Relaxed surfaces of As3SnSb4 (Pm)

Miller indices refer to the conventional cell with roughly a = 7.1 Å, b = 4.1 Å, c = 8.1 Å, beta = 107.0°. A slab's termination, or an adsorbate's site, needn't be the most stable one. Unless it was free, the lattice is the bulk crystal's, which may come from another functional.

A (001) slab (6 As, 8 Sb and 2 Sn atoms), relaxed in r2SCAN with the first 8 atoms held:
16
Lattice="4.0686 0 0 0 7.0864 0 0 0 27.4292" pbc="T T F"
Sb 2.034 1.219 10.937
Sb 0 4.621 10.909
As 0 2.34 12.345
Sb 2.034 5.899 12.519
Sn 0 6.989 14.91
Sb 2.034 3.432 14.958
As 2.034 1.091 16.261
As 0 4.624 16.294
Sn 0 2.406 7.126
Sb 2.034 5.916 7.275
As 0 0.046 8.592
As 2.034 3.572 8.559
Sb 0 2.189 18.719
Sb 2.034 5.829 18.736
As 0 6.977 20.121
Sb 2.034 3.416 20.335

A (001) slab (6 As, 8 Sb and 2 Sn atoms), relaxed in r2SCAN with the first 8 atoms held:
16
Lattice="4.0686 0 0 0 7.0864 0 0 0 27.4352" pbc="T T F"
Sn 0 2.358 11.141
Sb 2.034 5.887 11.189
As 2.034 3.546 12.492
As 0 7.08 12.525
Sb 2.034 1.219 14.938
Sb 0 4.621 14.91
As 0 2.34 16.346
Sb 2.034 5.899 16.52
Sb 0 7.047 7.137
Sb 2.034 3.682 7.17
As 0 4.781 8.602
Sb 2.034 1.252 8.727
Sb 2.034 3.38 18.907
Sn 0 6.904 18.991
As 2.034 1.056 20.228
As 0 4.514 20.287

A (10-2) slab (9 As, 12 Sb and 3 Sn atoms), relaxed in r2SCAN with the first 8 atoms held:
24
Lattice="4.0686 0 0 0 14.0593 0 0 0 24.608" pbc="T T F"
As 0 4.096 11.094
As 2.034 11.126 11.056
Sn 0 12.863 11.526
Sb 2.034 5.808 11.648
Sb 2.034 1.033 12.916
As 0 8.163 12.982
Sb 2.034 9.895 13.436
Sb 0 2.988 13.552
As 2.034 3.002 7.373
As 0 10.089 7.507
Sn 0 4.493 8.291
Sb 2.034 11.664 8.268
Sb 2.034 6.988 8.996
As 0 0.031 9.092
Sb 2.034 1.696 9.658
Sb 0 8.809 9.849
As 0 12.229 14.616
As 2.034 5.241 14.737
Sn 0 6.895 15.393
Sb 2.034 13.805 15.448
As 0 2.249 16.321
Sb 2.034 9.18 16.573
Sb 2.034 3.844 17.018
Sb 0 11.066 17.083
